Relaxed structures: Cmc21 Zn2PN3(100) on Cmc21 Si2N2O(100)

1 cell of Zn2PN3(100) on 1 of Si2N2O(100), with [001] along [001]; the film is strained by +0.9% and −1.4% in the plane and +0.2% along its normal. The learned potential PET-MAD placed the film on the substrate, for up to three pairs of terminations. DFT then relaxed up to 6 Å on each side of the interface, with the rest of the substrate held and the rest of the film rigid, and the same atoms of each slab alone.

The interface (44 N, 10 O, 8 P, 20 Si and 16 Zn atoms), relaxed in r2SCAN+rVV10:
98
Lattice="4.8488 0 0 0 5.4893 0 0 0 53.76" pbc="T T F"
O 0.34 1.614 7.054
Si 0.057 1.877 8.523
N 3.216 2.065 9.095
N 0.759 3.452 9.12
Si 2.4 3.494 9.082
N 3.203 4.841 9.613
N 0.746 0.736 9.711
Si 2.412 0.851 10.014
Si 0.031 4.72 10.022
O 2.706 1.145 11.586
O 0.224 4.321 11.587
Si 2.423 0.83 13.156
Si 4.848 4.659 13.156
N 0.749 0.682 13.518
N 3.174 4.807 13.518
N 3.174 2.062 14.095
N 0.749 3.427 14.095
Si 4.848 1.915 14.457
Si 2.423 3.575 14.457
O 0.255 1.574 16.025
O 2.679 3.915 16.025
Si 4.848 1.915 17.593
Si 2.423 3.575 17.593
N 3.174 2.062 17.955
N 0.749 3.427 17.955
N 0.749 0.682 18.532
N 3.174 4.807 18.532
Si 2.423 0.83 18.894
Si 4.848 4.659 18.894
O 2.679 1.171 20.462
O 0.255 4.319 20.462
Si 2.423 0.83 22.03
Si 4.848 4.659 22.03
N 0.749 0.682 22.392
N 3.174 4.807 22.392
N 3.174 2.062 22.969
N 0.749 3.427 22.969
Si 4.848 1.915 23.331
Si 2.423 3.575 23.331
O 0.363 1.642 24.904
O 2.586 3.891 24.902
Si 0.09 1.877 26.49
Si 2.483 3.462 26.46
N 3.248 1.955 26.725
N 0.855 3.34 27.064
N 3.323 4.665 27.279
N 0.849 0.621 27.401
Si 2.556 0.694 27.652
Si 0.07 4.666 27.926
O 3.037 0.705 29.143
N 0.116 4.506 29.734
Zn 2.832 4.445 29.916
Zn 0.4 2.557 30.034
N 2.269 2.709 30.334
P 0.365 5.313 31.243
N 4.422 1.312 31.333
P 2.725 1.661 31.427
N 1.973 0.144 31.46
N 4.749 4.405 32.497
N 2.417 2.314 32.876
Zn 0.412 2.499 32.939
Zn 2.782 4.266 32.871
Zn 0.376 5.184 34.396
Zn 2.821 1.436 34.551
N 4.807 1.639 34.675
N 2.357 5 34.677
P 0.346 2.434 36.022
N 2.034 2.679 36.021
N 4.46 3.966 36.024
P 2.77 4.212 36.022
N 4.802 1.637 37.364
N 2.374 5.01 37.363
Zn 2.815 1.463 37.561
Zn 0.387 5.183 37.562
Zn 0.388 2.441 39.144
Zn 2.812 4.205 39.144
N 2.377 2.264 39.342
N 4.798 4.382 39.343
N 4.46 1.222 40.686
P 2.77 1.468 40.684
P 0.346 5.178 40.684
N 2.034 5.424 40.682
N 2.374 2.265 42.025
N 4.802 4.382 42.026
Zn 0.384 2.443 42.234
Zn 2.811 4.202 42.233
Zn 2.814 1.45 43.78
Zn 0.39 5.197 43.781
N 4.802 1.657 44.011
N 2.379 4.99 44.009
P 0.345 2.433 45.385
N 2.044 2.677 45.362
N 4.469 3.971 45.364
P 2.769 4.215 45.384
Zn 2.906 1.351 46.65
N 4.8 1.665 46.737
N 2.376 4.982 46.736
Zn 0.48 5.296 46.652

The strained slab of Cmc21 Zn2PN3(100) alone (24 N, 8 P and 16 Zn atoms), relaxed in r2SCAN+rVV10:
48
Lattice="4.8488 0 0 0 5.4893 0 0 0 30.24" pbc="T T F"
N 2.366 2.237 6.732
N 4.79 4.404 6.734
Zn 0.465 2.539 6.808
Zn 2.889 4.102 6.809
N 4.452 1.222 8.109
P 2.756 1.463 8.081
P 0.332 5.178 8.082
N 2.027 5.419 8.11
N 2.368 2.235 9.463
N 4.793 4.406 9.464
Zn 0.383 2.456 9.683
Zn 2.808 4.185 9.683
Zn 2.805 1.447 11.24
Zn 0.382 5.194 11.24
N 4.79 1.646 11.441
N 2.367 4.995 11.441
P 0.345 2.431 12.789
N 2.034 2.677 12.788
N 4.46 3.964 12.791
P 2.77 4.21 12.789
N 4.802 1.635 14.131
N 2.374 5.008 14.13
Zn 2.814 1.46 14.328
Zn 0.386 5.181 14.328
Zn 0.388 2.439 15.911
Zn 2.812 4.202 15.911
N 2.376 2.261 16.108
N 4.798 4.38 16.109
N 2.034 5.422 17.449
N 4.46 1.22 17.453
P 2.77 1.465 17.451
P 0.345 5.176 17.45
N 2.374 2.263 18.791
N 4.802 4.379 18.792
Zn 0.384 2.441 19.001
Zn 2.811 4.2 19
Zn 2.814 1.448 20.547
Zn 0.39 5.195 20.548
N 4.801 1.655 20.777
N 2.379 4.988 20.775
N 2.044 2.675 22.129
N 4.469 3.969 22.131
P 0.345 2.43 22.152
P 2.769 4.212 22.151
Zn 2.906 1.348 23.417
Zn 0.48 5.294 23.418
N 4.8 1.663 23.504
N 2.376 4.98 23.503
